Relaxed structures from a DFT study of I on O's site at the I1 stacking fault on (0001) in ZnO (P63mc)

They can include metastable forms and reference structures, such as a clean host or a free molecule. Learned potentials proposed many of the starting structures, and made any amorphous part.

A guest at one site (IO107Zn108, charge +1), relaxed in r2SCAN:
216
Lattice="9.7068 -5.6042 0 0 11.2085 0 -1.6178 0.934 23.4646" pbc="T T T"
Zn 8.094 -2.807 0.001
Zn 1.619 2.801 0.009
Zn 0.006 5.602 0.001
O 4.854 -2.802 1.958
O 8.094 -2.809 1.977
O -0.002 0.006 1.973
O 3.238 0.007 1.973
O 6.469 0 1.951
O 1.618 2.801 1.986
O 4.848 2.795 1.973
O 8.088 2.801 1.958
O 0.008 5.602 1.977
O 3.229 5.601 1.973
O 6.471 5.604 1.954
O 1.618 8.405 1.954
Zn 4.859 -0.936 2.575
Zn 8.084 -0.932 2.565
Zn 0.003 1.868 2.608
Zn 3.234 1.868 2.608
Zn 6.475 1.863 2.575
Zn 1.619 4.666 2.608
Zn 4.857 4.671 2.567
Zn 8.084 4.667 2.573
Zn 0.001 7.478 2.575
Zn 3.235 7.477 2.573
Zn 6.466 7.468 2.575
Zn 1.618 10.269 2.567
O 8.078 -0.929 4.54
O 4.864 4.675 4.541
O 8.079 4.664 4.549
O 3.235 7.483 4.549
O 1.618 10.262 4.541
O 4.864 -0.94 4.55
O 0.006 1.87 4.6
O 3.231 1.87 4.599
O 6.481 1.861 4.551
O 1.618 4.663 4.6
O 0.001 7.483 4.551
O 6.461 7.465 4.551
Zn 8.065 -2.79 5.144
Zn 3.237 -0.028 5.145
Zn 4.877 2.814 5.145
Zn -0.023 5.618 5.144
Zn 3.259 5.618 5.144
Zn -0.001 11.18 5.144
Zn 4.853 -2.803 5.178
Zn 6.469 0.001 5.183
Zn 1.618 2.801 5.222
Zn 8.089 2.802 5.178
Zn 6.474 5.605 5.182
Zn 1.618 8.403 5.182
O 8.045 -2.777 7.123
O 3.235 -0.051 7.124
O 4.897 2.827 7.124
O -0.044 5.628 7.123
O 3.28 5.628 7.123
O 0 11.157 7.123
O 4.853 -2.803 7.157
O 6.464 0.003 7.162
O 8.089 2.801 7.157
O 6.478 5.607 7.162
O 1.618 8.397 7.162
O 1.618 2.801 7.269
Zn -0.102 1.808 7.644
Zn 3.338 1.808 7.645
Zn 1.618 4.787 7.644
Zn 4.862 -0.945 7.784
Zn 8.079 -0.929 7.79
Zn 6.484 1.865 7.784
Zn 4.864 4.675 7.79
Zn 8.081 4.659 7.784
Zn -0.005 7.484 7.784
Zn 3.24 7.484 7.784
Zn 6.458 7.469 7.784
Zn 1.618 10.262 7.79
O -0.074 1.824 9.639
O 3.31 1.824 9.64
Zn 1.618 2.801 9.605
O 1.618 4.755 9.639
O 1.618 -0.924 9.775
O 4.863 -0.935 9.763
O 8.099 -0.94 9.775
O 6.476 1.859 9.763
O 4.844 4.664 9.775
O 8.08 4.669 9.763
O 0.005 7.48 9.762
O 3.231 7.479 9.763
O 6.467 7.464 9.762
Zn 4.853 -2.803 10.367
Zn 8.084 -2.811 10.385
Zn 3.245 -0.002 10.386
Zn 6.476 -0.003 10.394
Zn 4.859 2.793 10.386
Zn 8.089 2.801 10.367
Zn 0.004 5.612 10.385
Zn 3.231 5.612 10.386
Zn 6.467 5.601 10.394
Zn 1.618 8.411 10.394
Zn -0.009 11.207 10.386
I 1.618 2.801 12.248
O 8.089 2.801 12.35
O 4.853 8.405 12.35
O 7.979 -2.801 12.384
O 3.288 -0.097 12.385
O 6.451 0.01 12.386
O 4.963 2.804 12.385
O 6.491 5.614 12.386
O -0.057 5.697 12.384
O 3.293 5.697 12.385
O 1.618 8.383 12.386
O -0.052 11.111 12.385
Zn 8.105 -4.662 13.035
Zn 6.381 -1.836 13.034
Zn 4.837 0.942 13.035
Zn 8.015 0.994 13.034
Zn 6.561 3.768 13.035
Zn 1.618 6.518 13.035
Zn 4.927 6.599 13.035
Zn -0.016 9.245 13.034
Zn 3.252 9.245 13.035
Zn 1.618 0.418 13.211
Zn -0.446 3.993 13.21
Zn 3.682 3.992 13.211
O 8.091 -4.67 15.011
O 6.464 -1.866 15.008
O 4.851 0.934 15.011
O 8.083 0.938 15.008
O 6.478 3.738 15.009
O 1.618 6.535 15.011
O 4.859 6.542 15.008
O -0.001 9.332 15.008
O 3.236 9.332 15.009
O 1.618 0.874 15.091
O -0.052 3.765 15.09
O 3.287 3.765 15.091
Zn 1.617 2.801 15.605
Zn 4.854 -2.803 15.668
Zn 8.048 -2.826 15.702
Zn 3.277 -0.025 15.703
Zn 6.472 -0.001 15.657
Zn 4.895 2.778 15.703
Zn 8.089 2.801 15.668
Zn 6.471 5.603 15.657
Zn 0 5.651 15.702
Zn 3.236 5.651 15.702
Zn 1.618 8.406 15.657
Zn -0.041 11.183 15.703
O 4.854 -2.803 17.63
O 6.472 -0.001 17.623
O 1.617 2.802 17.583
O 8.09 2.801 17.63
O 6.471 5.604 17.623
O 1.617 8.406 17.623
O 8.079 -2.808 17.654
O 3.246 -0.006 17.655
O 4.863 2.795 17.656
O 0 5.615 17.654
O 3.236 5.615 17.655
O -0.01 11.202 17.655
Zn 6.465 -1.862 18.277
Zn 1.617 0.942 18.25
Zn 4.863 0.928 18.288
Zn 8.081 0.935 18.277
Zn 0.007 3.731 18.252
Zn 3.228 3.731 18.25
Zn 6.478 3.742 18.276
Zn 1.617 6.547 18.287
Zn 4.862 6.54 18.278
Zn 8.081 6.533 18.287
Zn 0.002 9.331 18.278
Zn 3.234 9.33 18.276
O 8.088 -4.67 20.248
O 6.471 -1.867 20.241
O 1.617 0.938 20.221
O 4.857 0.931 20.249
O 8.087 0.932 20.241
O 0.002 3.734 20.222
O 3.231 3.734 20.221
O 6.474 3.738 20.239
O 1.616 6.538 20.248
O 4.855 6.537 20.242
O 0.001 9.338 20.242
O 3.235 9.336 20.239
Zn 4.855 -2.802 20.869
Zn 8.094 -2.798 20.866
Zn 0.005 0.002 20.863
Zn 3.229 0.001 20.858
Zn 6.474 -0.002 20.879
Zn 1.616 2.802 20.864
Zn 4.849 2.806 20.858
Zn 8.089 2.799 20.869
Zn -0.002 5.597 20.866
Zn 3.235 5.597 20.863
Zn 6.472 5.604 20.873
Zn 1.618 8.404 20.873
O 4.857 -2.8 22.836
O 8.094 -2.8 22.837
O 0.002 0.003 22.835
O 3.23 0.001 22.828
O 6.475 -0.003 22.847
O 1.614 2.803 22.834
O 4.849 2.805 22.828
O 8.088 2.797 22.837
O 0 5.598 22.837
O 3.233 5.6 22.835
O 6.475 5.605 22.84
O 1.619 8.402 22.84
Zn 4.85 0.935 23.443
Zn 4.852 6.537 23.448
Zn -0.001 9.341 23.448
Zn 3.236 -1.866 23.451
Zn -1.616 0.938 23.461
Zn 1.618 0.938 23.462
Zn 3.232 3.733 23.462
Zn 6.469 3.733 23.451
Zn 1.615 6.534 23.461

A guest at one site (IO107Zn108, charge +1), relaxed in r2SCAN:
216
Lattice="9.7068 -5.6042 0 0 11.2085 0 -1.6178 0.934 23.4646" pbc="T T T"
Zn 3.237 0.001 0
Zn 1.62 2.8 0
Zn 4.852 2.799 0
O 8.079 -2.795 1.948
O 6.48 -0.006 1.936
O 8.098 2.809 1.947
O -0.012 5.608 1.948
O 3.235 5.614 1.938
O 6.483 5.608 1.948
O 1.619 8.393 1.948
O 4.851 8.393 1.947
O -0.01 11.202 1.937
O 3.236 0.003 1.99
O 1.621 2.799 1.991
O 4.85 2.799 1.99
Zn 4.875 -0.949 2.541
Zn -0.024 1.856 2.54
Zn 6.494 1.855 2.541
Zn 1.616 4.696 2.54
Zn 4.855 4.695 2.54
Zn 1.596 10.259 2.54
Zn 6.471 -3.737 2.575
Zn 8.089 -0.935 2.581
Zn 3.236 1.867 2.608
Zn 8.088 4.669 2.581
Zn 0 7.472 2.575
Zn 3.235 7.472 2.581
O 4.895 -0.96 4.52
O -0.043 1.844 4.52
O 6.514 1.844 4.52
O 1.617 4.718 4.52
O 4.855 4.718 4.519
O 1.576 10.249 4.519
O 6.471 -3.737 4.553
O 8.091 -0.936 4.561
O 3.236 1.867 4.647
O 8.087 4.668 4.562
O 0 7.472 4.553
O 3.235 7.474 4.562
Zn 3.236 -0.109 5.039
Zn 1.524 2.855 5.038
Zn 4.947 2.855 5.039
Zn 8.076 -2.8 5.178
Zn 6.475 -0.003 5.19
Zn 8.102 2.804 5.179
Zn -0.009 5.613 5.178
Zn 3.236 5.608 5.189
Zn 6.48 5.613 5.178
Zn 1.614 8.394 5.178
Zn 4.857 8.393 5.179
Zn -0.004 11.205 5.189
O 3.235 -0.081 7.031
Zn 3.236 1.867 7.038
O 1.549 2.841 7.031
O 4.922 2.841 7.031
O 8.082 -2.791 7.158
O 0.026 0.014 7.177
O 6.445 0.014 7.178
O 8.096 2.813 7.159
O -0.015 5.604 7.158
O 3.235 5.574 7.177
O 6.485 5.604 7.158
O 1.624 8.393 7.158
O 4.847 8.393 7.159
Zn 6.471 -3.737 7.764
Zn 4.836 -0.948 7.782
Zn 8.072 -0.925 7.779
Zn -0.003 1.889 7.782
Zn 6.474 1.889 7.782
Zn 1.597 4.661 7.782
Zn 4.873 4.661 7.782
Zn 8.106 4.679 7.779
Zn 0 7.471 7.763
Zn 3.235 7.452 7.779
Zn 1.635 10.26 7.782
O 6.471 -3.737 9.743
I 3.235 1.867 9.684
O 0 7.472 9.743
O 4.89 -1.04 9.777
O 8.056 -0.915 9.765
O -0.109 1.888 9.777
O 6.579 1.888 9.777
O 8.123 4.689 9.765
O 1.545 4.753 9.776
O 4.926 4.752 9.777
O 3.235 7.433 9.765
O 1.582 10.17 9.777
Zn 7.994 -2.756 10.422
Zn 0.031 0.017 10.401
Zn 6.441 0.017 10.401
Zn 8.183 2.848 10.423
Zn 3.236 5.568 10.4
Zn -0.088 5.662 10.422
Zn 6.559 5.662 10.422
Zn 1.611 8.301 10.422
Zn 4.86 8.3 10.423
Zn 3.236 -0.52 10.631
Zn 1.168 3.061 10.63
Zn 5.302 3.061 10.631
O 8.069 -2.784 12.402
O 0.017 0.009 12.384
O 6.453 0.009 12.384
O 8.108 2.821 12.402
O -0.027 5.611 12.402
O 3.235 5.583 12.383
O 6.497 5.611 12.402
O 1.625 8.379 12.402
O 4.846 8.379 12.402
O 3.235 -0.074 12.512
O 1.554 2.838 12.511
O 4.916 2.838 12.512
Zn 8.113 -4.652 13.042
Zn 6.442 -1.857 13.042
Zn 8.064 0.952 13.042
Zn 1.613 6.506 13.042
Zn 4.858 6.506 13.042
Zn 0.029 9.351 13.042
Zn 1.617 0.933 13.065
Zn 4.854 0.933 13.065
Zn 3.235 3.736 13.065
Zn -0.082 3.783 13.139
Zn 6.553 3.783 13.139
Zn 3.235 9.245 13.139
O 8.095 -4.665 15.01
O 6.463 -1.866 15.01
O 1.619 0.935 15.028
O 4.852 0.934 15.029
O 8.083 0.938 15.01
O 3.235 3.733 15.028
O 1.616 6.529 15.01
O 4.855 6.529 15.01
O 0.008 9.342 15.01
O -0.019 3.746 15.076
O 6.49 3.747 15.078
O 3.235 9.317 15.078
Zn 8.068 -2.807 15.675
Zn 0 0 15.66
Zn 3.235 -0.003 15.662
Zn 6.47 0 15.661
Zn 1.615 2.803 15.663
Zn 4.855 2.803 15.662
Zn 8.111 2.797 15.674
Zn -0.007 5.623 15.675
Zn 3.235 5.602 15.66
Zn 6.479 5.625 15.676
Zn 1.603 8.388 15.676
Zn 4.868 8.389 15.674
O 8.085 -2.804 17.637
O 0 0 17.626
O 3.234 0 17.63
O 6.471 -0.001 17.627
O 1.617 2.802 17.631
O 4.852 2.802 17.63
O 8.095 2.8 17.636
O -0.001 5.608 17.637
O 3.234 5.603 17.626
O 6.474 5.611 17.638
O 1.613 8.399 17.638
O 4.858 8.401 17.636
Zn 8.095 -4.67 18.27
Zn 3.236 -1.869 18.251
Zn 6.47 -1.866 18.265
Zn 1.618 0.935 18.261
Zn 4.851 0.934 18.259
Zn 8.086 0.933 18.265
Zn 0 3.735 18.259
Zn 3.234 3.734 18.261
Zn 6.471 3.735 18.251
Zn 1.62 6.532 18.27
Zn 4.85 6.533 18.265
Zn 0.002 9.345 18.265
O 8.093 -4.669 20.238
O 3.236 -1.866 20.223
O 6.473 -1.87 20.232
O 1.617 0.937 20.232
O 4.85 0.935 20.23
O 8.091 0.932 20.232
O 0.002 3.734 20.231
O 3.232 3.734 20.231
O 6.469 3.733 20.223
O 1.618 6.533 20.238
O 4.849 6.535 20.232
O 0 9.345 20.232
Zn 6.47 0 20.845
Zn 8.088 2.803 20.846
Zn 6.471 5.601 20.842
Zn 1.619 8.407 20.842
Zn 4.851 8.406 20.846
Zn 8.092 -2.8 20.859
Zn 0.005 0.001 20.862
Zn 3.233 -0.001 20.854
Zn 1.617 2.802 20.864
Zn 4.852 2.804 20.854
Zn -0.002 5.599 20.859
Zn 3.236 5.598 20.862
O 4.853 -2.803 22.818
O 8.093 -2.797 22.835
O 0.007 0 22.836
O 3.229 0 22.83
O 6.471 -0.001 22.815
O 1.618 2.801 22.843
O 4.85 2.807 22.83
O 8.089 2.802 22.818
O -0.003 5.597 22.835
O 3.238 5.597 22.836
O 6.47 5.603 22.813
O 1.618 8.407 22.813
Zn 6.466 -1.865 23.436
Zn 4.856 0.932 23.426
Zn 8.083 0.936 23.436
Zn 6.475 3.739 23.436
Zn 1.617 6.542 23.427
Zn 4.86 6.54 23.436
Zn 8.084 6.535 23.427
Zn 0.001 9.333 23.436
Zn 3.234 9.334 23.436

A guest at one site (IO107Zn108, charge +1), relaxed in r2SCAN:
216
Lattice="9.7068 -5.6042 0 0 11.2085 0 -1.6178 0.934 23.4646" pbc="T T T"
Zn 4.857 -2.799 0.01
Zn 8.09 -2.804 0.027
Zn 3.236 -0.002 0.013
Zn 6.469 -0.007 0.01
Zn 1.624 2.8 0.016
Zn 4.849 2.8 0.01
Zn 8.091 2.801 0.027
Zn 0.002 5.602 0.021
Zn 3.236 5.601 0.027
Zn 6.473 5.602 0.021
Zn 1.616 8.409 0.01
Zn 0.003 11.202 0.016
O 4.856 -2.802 1.979
O 8.091 -2.805 1.991
O 3.237 -0.002 1.982
O 6.471 -0.004 1.979
O 1.62 2.8 1.986
O 4.851 2.799 1.979
O 8.09 2.802 1.991
O 0.002 5.602 1.987
O 3.235 5.601 1.991
O 6.473 5.601 1.987
O 1.618 8.408 1.979
O 0.001 11.205 1.986
Zn 1.62 -0.936 2.61
Zn 4.855 -0.936 2.609
Zn 8.089 -0.934 2.606
Zn 0.003 1.865 2.61
Zn 3.237 1.865 2.61
Zn 6.469 1.864 2.6
Zn 1.618 4.667 2.614
Zn 4.855 4.665 2.606
Zn 8.09 4.669 2.614
Zn 0.004 7.471 2.606
Zn 3.236 7.474 2.6
Zn 6.47 7.47 2.605
O 4.858 -0.938 4.583
O 8.091 -0.936 4.576
O 0.001 1.866 4.585
O 3.238 1.866 4.584
O 6.47 1.865 4.572
O 1.618 4.672 4.587
O 4.853 4.666 4.576
O 8.087 4.667 4.587
O 0.002 7.472 4.576
O 3.236 7.473 4.572
O 6.473 7.47 4.576
O 1.619 10.271 4.584
Zn 8.085 -2.801 5.195
Zn 3.24 -0.004 5.194
Zn 6.478 0.001 5.194
Zn 1.619 2.803 5.195
Zn 4.859 2.802 5.197
Zn 8.088 2.792 5.193
Zn -0.005 5.607 5.195
Zn 3.242 5.608 5.193
Zn 6.465 5.605 5.195
Zn 1.62 8.399 5.197
Zn 4.855 8.398 5.194
Zn -0.001 11.205 5.195
O 8.081 -2.799 7.173
O 3.245 -0.007 7.176
O 6.487 0.003 7.169
O 1.619 2.809 7.177
O 4.863 2.805 7.174
O 8.086 2.784 7.168
O -0.011 5.613 7.17
O 3.248 5.613 7.168
O 6.457 5.607 7.17
O 1.619 8.395 7.174
O 4.858 8.389 7.169
O -0.007 11.202 7.177
Zn 4.878 -0.95 7.749
Zn 1.619 4.696 7.748
Zn 8.066 4.654 7.748
Zn 8.094 -0.937 7.803
Zn -0.008 1.871 7.761
Zn 3.245 1.87 7.762
Zn 6.47 1.862 7.804
Zn 4.849 4.668 7.803
Zn -0.001 7.475 7.803
Zn 3.239 7.474 7.804
Zn 6.475 7.467 7.803
Zn 1.619 10.263 7.762
O 4.909 -0.968 9.726
O 1.619 -0.934 9.748
O 0.003 1.865 9.748
O 3.235 1.865 9.748
O 8.035 4.636 9.725
O 1.619 4.731 9.725
O 8.109 -0.945 9.786
O 6.455 1.854 9.786
O 4.835 4.659 9.785
O -0.001 7.492 9.785
O 3.239 7.492 9.786
O 6.49 7.458 9.786
Zn 3.296 -0.036 10.251
Zn 1.619 2.869 10.25
Zn -0.059 11.172 10.25
Zn 4.874 -2.812 10.397
Zn 8.102 -2.811 10.41
Zn 6.488 -0.015 10.397
Zn 4.842 2.793 10.41
Zn 8.071 2.793 10.396
Zn 0.004 5.623 10.396
Zn 3.234 5.623 10.396
Zn 6.456 5.59 10.396
Zn 1.619 8.418 10.41
O 3.293 -0.035 12.252
O 1.619 2.866 12.251
O -0.056 11.174 12.251
O 4.873 -2.8 12.384
O 8.118 -2.82 12.406
O 6.478 -0.02 12.384
Zn 1.618 0.932 12.356
O 4.826 2.784 12.407
O 8.071 2.804 12.384
O 0.013 5.617 12.383
O 3.224 5.617 12.384
O 6.466 5.584 12.383
O 1.619 8.437 12.406
Zn 3.258 -1.862 13.002
Zn 6.495 -1.883 13.013
Zn 4.858 0.909 13.002
Zn 8.09 0.932 12.978
Zn 0.019 3.749 13.001
Zn 3.218 3.749 13.002
Zn 6.45 3.721 13.013
Zn 4.854 6.536 12.978
Zn 8.086 6.513 13.002
Zn 1.619 6.562 13.013
Zn -0.021 9.347 13.002
I 1.618 0.932 14.948
O 6.504 -1.888 15.001
O 4.961 0.914 14.998
O 8.09 0.932 14.958
O 6.44 3.716 15.001
O -0.037 3.836 14.997
O 3.274 3.836 14.997
O 4.854 6.536 14.958
O 7.983 6.518 14.997
O 1.619 6.573 15.001
O -0.068 9.255 14.997
O 3.305 9.255 14.998
Zn 8.122 -2.823 15.635
Zn 6.568 -0.041 15.644
Zn 8.008 2.737 15.643
Zn 4.822 2.782 15.635
Zn 6.376 5.563 15.643
Zn -0.013 5.704 15.643
Zn 3.25 5.704 15.644
Zn 4.936 8.341 15.644
Zn 1.618 8.441 15.636
Zn 3.703 -0.271 15.857
Zn 1.618 3.339 15.856
Zn -0.466 10.937 15.857
O 8.095 -2.807 17.615
O 6.479 -0.005 17.618
O 4.849 2.797 17.615
O 8.084 2.796 17.618
O 0 5.61 17.618
O 3.237 5.61 17.618
O 6.465 5.599 17.618
O 1.619 8.411 17.615
O 4.861 8.4 17.618
O 3.291 -0.033 17.727
O 1.619 2.863 17.727
O -0.054 11.175 17.727
Zn 1.618 0.932 18.238
Zn 8.043 -4.644 18.323
Zn 6.475 -1.872 18.265
Zn 8.09 0.932 18.278
Zn 4.902 0.96 18.323
Zn 6.47 3.733 18.265
Zn -0.047 3.761 18.322
Zn 3.284 3.761 18.323
Zn 1.619 6.539 18.265
Zn 4.854 6.536 18.278
Zn 0.001 9.284 18.323
Zn 3.236 9.284 18.323
O 6.473 -1.871 20.231
O 1.618 0.932 20.211
O 8.09 0.932 20.239
O 6.472 3.734 20.231
O 1.618 6.536 20.231
O 4.854 6.536 20.239
O 4.867 0.939 20.272
O -0.012 3.741 20.272
O 3.248 3.741 20.273
O 8.078 6.543 20.272
O 0 9.325 20.273
O 3.237 9.324 20.273
Zn 4.866 -2.808 20.891
Zn 8.08 -2.798 20.907
Zn 0.005 0.001 20.869
Zn 3.232 0.001 20.867
Zn 6.481 -0.011 20.891
Zn 1.618 2.795 20.869
Zn 4.864 2.806 20.904
Zn 8.078 2.796 20.891
Zn 0.004 5.614 20.891
Zn 3.234 5.614 20.891
Zn 6.463 5.594 20.891
Zn 1.619 8.392 20.905
O 0.002 0 22.838
O 3.234 0 22.836
O 1.617 2.798 22.838
O 4.859 -2.805 22.853
O 8.089 -2.803 22.865
O 6.475 -0.005 22.853
O 4.857 2.802 22.863
O 8.086 2.799 22.853
O 0.002 5.605 22.853
O 3.235 5.606 22.853
O 6.47 5.6 22.853
O 1.619 8.401 22.863

A guest at one site (IO107Zn108, charge +1), relaxed in r2SCAN:
216
Lattice="9.7068 -5.6042 0 0 11.2085 0 -1.6178 0.934 23.4646" pbc="T T T"
Zn 1.618 2.802 0.001
O 4.853 -2.802 1.947
O 8.044 -2.777 1.91
O 3.237 -0.052 1.91
O 4.899 2.827 1.91
O 8.089 2.802 1.947
O -0.044 5.631 1.91
O 3.28 5.631 1.911
O -0.001 11.157 1.91
O 6.468 0.002 1.953
O 1.618 2.802 2.042
O 6.475 5.606 1.953
O 1.618 8.402 1.953
Zn -0.099 1.811 2.424
Zn 3.334 1.811 2.425
Zn 1.618 4.784 2.424
Zn 4.863 -0.943 2.573
Zn 8.083 -0.931 2.582
Zn 6.484 1.865 2.573
Zn 4.86 4.673 2.582
Zn 8.08 4.661 2.573
Zn -0.003 7.485 2.573
Zn 3.239 7.485 2.573
Zn 6.458 7.469 2.573
Zn 1.618 10.268 2.582
O -0.072 1.827 4.415
O 3.307 1.827 4.416
Zn 1.618 2.802 4.4
O 1.618 4.753 4.415
O 1.618 -0.907 4.569
O 4.868 -0.933 4.553
O 8.113 -0.947 4.569
O 6.478 1.855 4.553
O 4.83 4.657 4.569
O 8.074 4.671 4.553
O 0.008 7.485 4.553
O 3.228 7.485 4.553
O 6.465 7.459 4.552
Zn 4.854 -2.802 5.153
Zn 8.088 -2.822 5.172
Zn 3.254 0.009 5.173
Zn 6.488 -0.01 5.18
Zn 4.855 2.782 5.173
Zn 8.089 2.802 5.153
Zn 0.017 5.616 5.172
Zn 3.219 5.616 5.172
Zn 6.455 5.595 5.18
Zn 1.618 8.426 5.18
Zn -0.018 11.217 5.173
I 1.618 2.802 7.041
O 4.853 -2.802 7.132
O 8.089 2.802 7.132
O 7.983 -2.818 7.166
O 3.302 -0.084 7.167
O 6.501 -0.017 7.168
O 4.96 2.787 7.167
O 6.442 5.587 7.168
O -0.039 5.704 7.166
O 3.276 5.704 7.167
O 1.618 8.441 7.168
O -0.066 11.124 7.167
Zn 4.932 -0.994 7.813
Zn 8.118 -0.951 7.804
Zn 1.618 -0.9 7.805
Zn 6.563 1.83 7.814
Zn 8.01 4.61 7.813
Zn 4.825 4.653 7.805
Zn 6.38 7.434 7.813
Zn -0.013 7.571 7.813
Zn 3.248 7.571 7.813
Zn -0.444 1.612 8.012
Zn 3.68 1.612 8.012
Zn 1.618 5.183 8.011
O 1.618 -0.928 9.786
O 4.86 -0.939 9.788
O 8.095 -0.937 9.785
O 6.479 1.865 9.788
O 4.848 4.667 9.786
O 8.083 4.665 9.788
O -0.001 7.48 9.788
O 3.237 7.48 9.788
O 6.464 7.469 9.788
O -0.05 1.839 9.886
O 3.286 1.839 9.886
O 1.618 4.729 9.885
Zn 4.854 -2.802 10.448
Zn 6.474 -0.002 10.433
Zn 1.618 2.802 10.404
Zn 8.089 2.802 10.449
Zn 6.469 5.603 10.434
Zn 1.618 8.409 10.434
Zn 8.045 -2.778 10.488
Zn 3.237 -0.051 10.488
Zn 4.898 2.826 10.488
Zn -0.043 5.63 10.487
Zn 3.279 5.63 10.488
Zn -0.001 11.158 10.488
O 4.854 -2.803 12.415
O 8.078 -2.794 12.443
O 3.234 -0.014 12.444
O 6.466 0.002 12.404
O 1.617 2.802 12.385
O 4.864 2.809 12.444
O 8.089 2.801 12.415
O -0.013 5.609 12.443
O 3.248 5.61 12.443
O 6.476 5.607 12.405
O 1.617 8.4 12.405
O 0.001 11.194 12.443
Zn 8.091 -4.669 13.058
Zn 6.46 -1.856 13.067
Zn 1.617 0.944 13.053
Zn 4.853 0.934 13.058
Zn 8.073 0.937 13.067
Zn 0.008 3.731 13.054
Zn 3.227 3.731 13.053
Zn 6.484 3.748 13.066
Zn 1.617 6.536 13.058
Zn 4.87 6.542 13.068
Zn 0.004 9.324 13.068
Zn 3.231 9.323 13.066
O 8.09 -4.668 15.024
O 6.47 -1.865 15.03
O 1.617 0.939 15.019
O 4.855 0.933 15.025
O 8.085 0.933 15.03
O 0.003 3.734 15.02
O 3.23 3.734 15.019
O 6.475 3.74 15.028
O 1.616 6.536 15.024
O 4.857 6.538 15.031
O 0.001 9.337 15.031
O 3.234 9.335 15.028
Zn 3.232 0 15.645
Zn 4.851 2.805 15.645
Zn 4.855 -2.801 15.658
Zn 8.091 -2.8 15.654
Zn 0.002 0.001 15.651
Zn 6.469 0.001 15.664
Zn 1.616 2.803 15.661
Zn 8.089 2.8 15.658
Zn -0.001 5.601 15.654
Zn 3.235 5.601 15.651
Zn 6.477 5.607 15.659
Zn 1.618 8.4 15.659
O 4.857 -2.799 17.625
O 8.093 -2.8 17.625
O 0.001 0.003 17.622
O 3.231 0.001 17.616
O 6.474 -0.001 17.632
O 1.615 2.804 17.629
O 4.85 2.805 17.616
O 8.088 2.798 17.625
O 0 5.6 17.625
O 3.233 5.602 17.622
O 6.476 5.606 17.625
O 1.619 8.401 17.625
Zn 3.236 -1.866 18.239
Zn 1.619 0.936 18.25
Zn 4.85 0.936 18.233
Zn 3.234 3.734 18.25
Zn 6.47 3.735 18.239
Zn 4.853 6.538 18.235
Zn 0 9.341 18.235
Zn 8.091 -4.666 18.25
Zn 6.475 -1.871 18.253
Zn 8.094 0.932 18.253
Zn -0.001 3.736 18.261
Zn 1.615 6.534 18.251
O 8.087 -4.664 20.226
O 3.236 -1.868 20.21
O 6.475 -1.874 20.228
O 1.621 0.94 20.225
O 4.852 0.935 20.204
O 8.096 0.933 20.228
O 0 3.736 20.239
O 3.232 3.731 20.225
O 6.471 3.736 20.21
O 1.611 6.537 20.226
O 4.854 6.538 20.206
O 0 9.34 20.206
Zn 3.242 -0.002 20.829
Zn 6.466 0.003 20.818
Zn 4.858 2.798 20.829
Zn 8.09 2.809 20.828
Zn 3.24 5.606 20.819
Zn 6.465 5.602 20.827
Zn 1.617 8.412 20.828
Zn 4.848 8.402 20.828
Zn 0 11.204 20.819
Zn 8.091 -2.802 20.859
Zn 1.617 2.803 20.857
Zn 0 5.602 20.859
O 8.093 -2.8 22.85
O 3.248 -0.005 22.804
O 6.461 0.006 22.793
O 1.615 2.804 22.848
O 4.864 2.794 22.804
O 8.091 2.815 22.804
O 0 5.6 22.85
O 3.246 5.61 22.793
O 6.459 5.599 22.803
O 1.617 8.419 22.803
O 4.843 8.399 22.804
O 0 11.197 22.793
Zn 3.236 -1.868 23.433
Zn 6.446 -1.855 23.396
Zn 1.62 0.906 23.396
Zn 4.853 0.935 23.439
Zn 8.066 0.949 23.396
Zn 3.26 3.748 23.396
Zn 6.471 3.736 23.433
Zn 4.855 6.539 23.438
Zn 8.088 6.51 23.396
Zn 1.641 6.554 23.396
Zn 0 9.339 23.438
